Relaxed structures from a DFT study of the reaction Cu* + Al(CH3)3(g) → [1 Al in Cu's place, with 2 CH3 adsorbed]* + Cu(CH3)(g) at a top Cu atom (originally bonded to 1 O) on bare Cu2O(111)

They can include metastable forms and reference structures, such as a clean host or a free molecule. Learned potentials proposed many of the starting structures, and made any amorphous part.

A slab (1 Al, 2 C, 63 Cu, 6 H and 32 O atoms), relaxed in r2SCAN+rVV10 with the first 48 atoms held:
104
Lattice="11.9648 0 0 -5.9824 10.3618 0 0 0 27.5" pbc="T T F"
O 3.5 1.739 6
O 9.482 1.739 6
O 0.509 6.92 6
O 6.491 6.92 6
Cu -1.04 2.603 6.627
Cu 4.942 2.603 6.627
Cu -4.031 7.784 6.627
Cu 1.951 7.784 6.627
Cu 3.378 0.077 6.687
Cu 9.361 0.077 6.687
Cu 2.124 2.662 6.716
Cu 8.107 2.662 6.716
Cu 0.387 5.258 6.687
Cu 6.369 5.258 6.687
Cu -0.867 7.843 6.716
Cu 5.116 7.843 6.716
O 0.505 3.472 7.111
O 6.487 3.472 7.111
O -2.486 8.653 7.111
O 3.496 8.653 7.111
Cu -2.011 4.684 7.224
Cu 3.971 4.684 7.224
Cu -5.002 9.865 7.224
Cu 0.98 9.865 7.224
O -0.15 0.395 8.472
O 5.833 0.395 8.472
O -3.141 5.576 8.472
O 2.841 5.576 8.472
Cu 0.05 3.676 8.914
Cu 6.032 3.676 8.914
Cu -2.941 8.857 8.914
Cu 3.041 8.857 8.914
Cu 1.334 1.229 9.211
Cu 4.325 1.218 9.158
Cu 7.316 1.229 9.211
Cu 10.307 1.218 9.158
Cu -1.658 6.41 9.211
Cu 1.334 6.399 9.158
Cu 4.325 6.41 9.211
Cu 7.316 6.399 9.158
Cu 2.772 3.872 9.252
Cu 8.754 3.872 9.252
Cu -0.219 9.053 9.252
Cu 5.763 9.053 9.252
O 2.842 2.11 9.836
O 8.824 2.11 9.836
O -0.149 7.291 9.836
O 5.833 7.291 9.836
O 5.563 3.87 10.685
O -0.258 3.994 10.72
O -3.189 9.074 10.74
O 2.784 8.86 10.772
Cu -0.16 2.207 11.24
Cu 5.689 2.122 11.316
Cu 4.109 4.831 11.32
Cu -3.283 7.303 11.288
Cu 4.287 9.815 11.339
Cu -1.817 4.767 11.373
Cu 7.052 4.751 11.356
Cu 1.326 9.838 11.396
Cu -1.672 9.922 11.376
Cu -4.666 9.964 11.411
Cu 1.214 4.834 11.502
Cu 2.594 2.362 11.646
Cu 8.552 2.249 11.658
Cu 2.78 7.214 11.707
Cu -0.126 7.355 11.675
Cu 5.823 7.437 11.675
O -0.227 0.459 11.919
O 5.821 0.412 12.016
O 8.584 5.561 11.975
O 2.733 5.456 12.461
Cu 10.741 1.3 13.283
O 8.095 2.462 13.453
O 2.346 2.754 13.475
Cu 6.477 3.38 13.474
O -0.187 7.501 13.52
O 5.912 7.562 13.527
Cu -3.009 6.445 13.618
Cu 2.733 0.92 13.746
Cu 0.498 3.179 13.745
Cu 5.572 5.766 13.736
Cu 8.463 0.674 13.822
Cu -4.478 8.487 13.791
Cu -1.716 8.5 13.811
Cu 1.351 8.492 13.781
Cu 4.326 8.511 13.752
Cu 5.645 0.484 13.897
Cu 9.637 3.308 13.948
Al 3.021 4.396 13.915
Cu -0.625 5.751 13.898
O 4.789 4.097 14.08
O 2.839 9.349 14.339
O -3.112 9.549 14.289
O -0.853 4.091 14.564
Cu 4.891 2.388 14.968
H 1.672 6.041 15.362
C 2.294 5.16 15.563
C 5.402 0.708 15.89
H -1.204 10.186 16.038
H 1.68 4.47 16.147
H 6.423 0.522 16.233
H 3.11 5.499 16.212
H 4.992 1.434 16.64

A slab (1 Al, 2 C, 63 Cu, 6 H and 32 O atoms), relaxed in r2SCAN+rVV10 with the first 48 atoms held:
104
Lattice="11.9648 0 0 -5.9824 10.3618 0 0 0 27.5" pbc="T T F"
O 3.5 1.739 6
O 9.482 1.739 6
O 0.509 6.92 6
O 6.491 6.92 6
Cu -1.04 2.603 6.627
Cu 4.942 2.603 6.627
Cu -4.031 7.784 6.627
Cu 1.951 7.784 6.627
Cu 3.378 0.077 6.687
Cu 9.361 0.077 6.687
Cu 2.124 2.662 6.716
Cu 8.107 2.662 6.716
Cu 0.387 5.258 6.687
Cu 6.369 5.258 6.687
Cu -0.867 7.843 6.716
Cu 5.116 7.843 6.716
O 0.505 3.472 7.111
O 6.487 3.472 7.111
O -2.486 8.653 7.111
O 3.496 8.653 7.111
Cu -2.011 4.684 7.224
Cu 3.971 4.684 7.224
Cu -5.002 9.865 7.224
Cu 0.98 9.865 7.224
O -0.15 0.395 8.472
O 5.833 0.395 8.472
O -3.141 5.576 8.472
O 2.841 5.576 8.472
Cu 0.05 3.676 8.914
Cu 6.032 3.676 8.914
Cu -2.941 8.857 8.914
Cu 3.041 8.857 8.914
Cu 1.334 1.229 9.211
Cu 4.325 1.218 9.158
Cu 7.316 1.229 9.211
Cu 10.307 1.218 9.158
Cu -1.658 6.41 9.211
Cu 1.334 6.399 9.158
Cu 4.325 6.41 9.211
Cu 7.316 6.399 9.158
Cu 2.772 3.872 9.252
Cu 8.754 3.872 9.252
Cu -0.219 9.053 9.252
Cu 5.763 9.053 9.252
O 2.842 2.11 9.836
O 8.824 2.11 9.836
O -0.149 7.291 9.836
O 5.833 7.291 9.836
O -0.252 3.926 10.727
O 5.636 3.887 10.71
O -3.222 9.156 10.716
O 2.714 8.808 10.757
Cu -0.21 2.148 11.271
Cu 5.701 2.135 11.324
Cu 4.143 4.8 11.324
Cu 7.153 4.776 11.32
Cu 4.202 9.767 11.344
Cu -1.759 4.803 11.353
Cu -3.247 7.432 11.387
Cu 1.276 9.804 11.401
Cu -4.72 9.985 11.419
Cu -1.691 9.956 11.373
Cu 1.227 4.788 11.472
Cu 2.552 2.346 11.644
Cu 8.515 2.102 11.659
Cu -0.245 7.233 11.671
Cu 2.729 7.156 11.681
Cu 5.781 7.416 11.672
O 11.645 0.403 11.938
O 8.672 5.667 11.92
O 5.806 0.426 12.024
O 2.743 5.401 12.444
Cu 10.626 1.212 13.295
O 7.977 2.226 13.443
O 2.262 2.748 13.475
O -0.416 7.268 13.508
O 5.812 7.51 13.526
Cu 6.52 3.389 13.554
Cu 2.633 0.908 13.719
Cu 8.135 5.321 13.702
Cu 1.148 8.242 13.735
Cu -1.85 8.418 13.67
Cu 4.181 8.37 13.739
Cu -4.593 8.469 13.703
Cu 8.348 0.444 13.808
Cu 0.408 3.086 13.798
Cu 5.593 5.711 13.806
Cu 5.506 0.367 13.892
Al 2.99 4.362 13.914
Cu -0.847 5.515 13.875
Cu 9.444 3.133 14.031
O 4.761 4.053 14.117
O -3.201 9.517 14.162
O 2.635 9.099 14.311
O -1.018 3.875 14.619
Cu 4.856 2.331 14.956
C 2.283 5.166 15.547
H 1.232 5.465 15.493
H -0.354 10.028 15.665
H 2.856 6.072 15.782
C 5.214 0.674 15.912
H 4.261 0.451 16.399
H 2.377 4.497 16.409
H 5.937 1.068 16.636

A slab (1 Al, 2 C, 63 Cu, 6 H and 32 O atoms), relaxed in r2SCAN+rVV10 with the first 48 atoms held:
104
Lattice="11.9648 0 0 -5.9824 10.3618 0 0 0 27.5" pbc="T T F"
O 3.5 1.739 6
O 9.482 1.739 6
O 0.509 6.92 6
O 6.491 6.92 6
Cu -1.04 2.603 6.627
Cu 4.942 2.603 6.627
Cu -4.031 7.784 6.627
Cu 1.951 7.784 6.627
Cu 3.378 0.077 6.687
Cu 9.361 0.077 6.687
Cu 2.124 2.662 6.716
Cu 8.107 2.662 6.716
Cu 0.387 5.258 6.687
Cu 6.369 5.258 6.687
Cu -0.867 7.843 6.716
Cu 5.116 7.843 6.716
O 0.505 3.472 7.111
O 6.487 3.472 7.111
O -2.486 8.653 7.111
O 3.496 8.653 7.111
Cu -2.011 4.684 7.224
Cu 3.971 4.684 7.224
Cu -5.002 9.865 7.224
Cu 0.98 9.865 7.224
O -0.15 0.395 8.472
O 5.833 0.395 8.472
O -3.141 5.576 8.472
O 2.841 5.576 8.472
Cu 0.05 3.676 8.914
Cu 6.032 3.676 8.914
Cu -2.941 8.857 8.914
Cu 3.041 8.857 8.914
Cu 1.334 1.229 9.211
Cu 4.325 1.218 9.158
Cu 7.316 1.229 9.211
Cu 10.307 1.218 9.158
Cu -1.658 6.41 9.211
Cu 1.334 6.399 9.158
Cu 4.325 6.41 9.211
Cu 7.316 6.399 9.158
Cu 2.772 3.872 9.252
Cu 8.754 3.872 9.252
Cu -0.219 9.053 9.252
Cu 5.763 9.053 9.252
O 2.842 2.11 9.836
O 8.824 2.11 9.836
O -0.149 7.291 9.836
O 5.833 7.291 9.836
O -0.227 3.849 10.721
O 5.651 3.985 10.721
O -3.237 9.129 10.732
O 2.75 8.812 10.759
Cu 1.285 4.787 11.25
Cu -3.203 7.353 11.261
Cu -1.652 9.95 11.257
Cu -0.244 2.102 11.362
Cu 5.765 2.244 11.372
Cu -1.685 4.783 11.382
Cu 7.217 4.765 11.373
Cu 1.327 9.824 11.399
Cu 4.199 9.802 11.411
Cu -4.755 9.948 11.394
Cu 4.163 4.8 11.53
Cu 8.895 2.221 11.657
Cu 2.789 2.354 11.672
Cu 2.661 7.169 11.679
Cu 5.707 7.373 11.671
Cu -0.373 7.46 11.656
O 5.852 0.473 11.921
O -3.208 5.628 11.972
O 11.666 0.383 12.052
O 2.6 5.429 12.452
Cu 4.779 0.643 13.458
O 9.053 2.338 13.482
O 2.69 2.782 13.513
Cu -1.332 3.34 13.468
O 5.668 7.522 13.521
O -0.682 7.618 13.487
Cu -3.608 6.532 13.588
Cu 8.811 0.507 13.699
Cu 4.544 3.133 13.72
Cu -0.435 5.811 13.732
Cu 0.972 8.429 13.729
Cu 7.475 3.219 13.756
Cu 5.931 5.716 13.793
Cu 4.069 8.408 13.766
Cu 11.612 0.503 13.939
Al 2.1 4.467 13.915
Cu -4.845 8.577 13.936
Cu -2.153 8.647 13.914
Cu 2.486 0.985 14.001
O 0.331 4.146 14.072
O 2.518 9.179 14.259
O 5.991 4.006 14.363
O -3.514 9.63 14.587
Cu 0.252 2.459 15.017
C 2.787 5.228 15.575
H 3.874 5.351 15.594
H 2.351 6.221 15.738
C -0.235 0.775 15.942
H 10.695 0.52 16.188
H -5.549 10.305 16.172
H 2.523 4.617 16.445
H 0.038 1.547 16.708

A slab (1 Al, 2 C, 63 Cu, 6 H and 32 O atoms), relaxed in r2SCAN+rVV10 with the first 48 atoms held:
104
Lattice="11.9648 0 0 -5.9824 10.3618 0 0 0 27.5" pbc="T T F"
O 3.5 1.739 6
O 9.482 1.739 6
O 0.509 6.92 6
O 6.491 6.92 6
Cu -1.04 2.603 6.627
Cu 4.942 2.603 6.627
Cu -4.031 7.784 6.627
Cu 1.951 7.784 6.627
Cu 3.378 0.077 6.687
Cu 9.361 0.077 6.687
Cu 2.124 2.662 6.716
Cu 8.107 2.662 6.716
Cu 0.387 5.258 6.687
Cu 6.369 5.258 6.687
Cu -0.867 7.843 6.716
Cu 5.116 7.843 6.716
O 0.505 3.472 7.111
O 6.487 3.472 7.111
O -2.486 8.653 7.111
O 3.496 8.653 7.111
Cu -2.011 4.684 7.224
Cu 3.971 4.684 7.224
Cu -5.002 9.865 7.224
Cu 0.98 9.865 7.224
O -0.15 0.395 8.472
O 5.833 0.395 8.472
O -3.141 5.576 8.472
O 2.841 5.576 8.472
Cu 0.05 3.676 8.914
Cu 6.032 3.676 8.914
Cu -2.941 8.857 8.914
Cu 3.041 8.857 8.914
Cu 1.334 1.229 9.211
Cu 4.325 1.218 9.158
Cu 7.316 1.229 9.211
Cu 10.307 1.218 9.158
Cu -1.658 6.41 9.211
Cu 1.334 6.399 9.158
Cu 4.325 6.41 9.211
Cu 7.316 6.399 9.158
Cu 2.772 3.872 9.252
Cu 8.754 3.872 9.252
Cu -0.219 9.053 9.252
Cu 5.763 9.053 9.252
O 2.842 2.11 9.836
O 8.824 2.11 9.836
O -0.149 7.291 9.836
O 5.833 7.291 9.836
O 5.629 3.989 10.685
O -3.255 8.957 10.739
O 2.603 8.97 10.718
O -0.079 3.891 10.772
Cu 4.194 9.789 11.245
Cu -0.14 2.113 11.341
Cu 4.087 4.799 11.318
Cu 7.208 4.755 11.312
Cu -1.773 9.94 11.282
Cu 5.603 2.265 11.368
Cu -1.646 4.682 11.395
Cu -3.219 7.223 11.382
Cu -4.754 9.808 11.412
Cu 1.167 9.953 11.372
Cu 2.612 7.288 11.523
Cu 5.457 7.323 11.642
Cu 2.674 1.985 11.67
Cu 8.534 2.22 11.656
Cu 1.355 4.727 11.684
Cu -0.227 7.182 11.672
O 11.671 0.342 11.92
O 5.67 0.532 11.977
O 8.759 5.49 12.017
O 2.843 5.653 12.459
Cu 10.46 0.791 13.294
O 2.606 1.83 13.522
O 8.116 2.496 13.452
Cu 6.508 3.436 13.474
O -0.387 7.139 13.516
O 4.992 7.33 13.471
Cu -0.885 10.108 13.61
Cu 3.988 3.029 13.73
Cu 6.775 7.902 13.749
Cu 3.699 8.717 13.74
Cu 2.596 0.003 13.787
Cu 0.992 2.727 13.753
Cu 9.847 3.069 13.829
Cu -0.48 5.313 13.783
Cu -2.016 7.964 13.81
Cu 8.16 0.735 13.94
Cu 8.607 5.598 13.899
Al 3.905 5.926 13.914
Cu 0.91 8.396 13.891
O 5.042 4.541 14.08
O -0.476 3.597 14.345
O -3.62 8.651 14.292
O 2.23 9.428 14.556
Cu 6.575 5.312 14.96
H 1.812 6.294 15.366
C 2.884 6.174 15.564
C 8.282 5.69 15.892
H -3.141 6.632 16.008
H 2.984 5.29 16.204
H 3.191 7.04 16.156
H 8.878 4.857 16.274
H 7.445 5.804 16.627

A molecule (1 C, 1 Cu and 3 H atoms), relaxed in r2SCAN+rVV10:
5
pbc="F F F"
Cu -0.319 0.345 -1.622
C 0.031 -0.033 0.157
H 0.43 -1.046 0.222
H 0.76 0.689 0.527
H -0.902 0.045 0.716
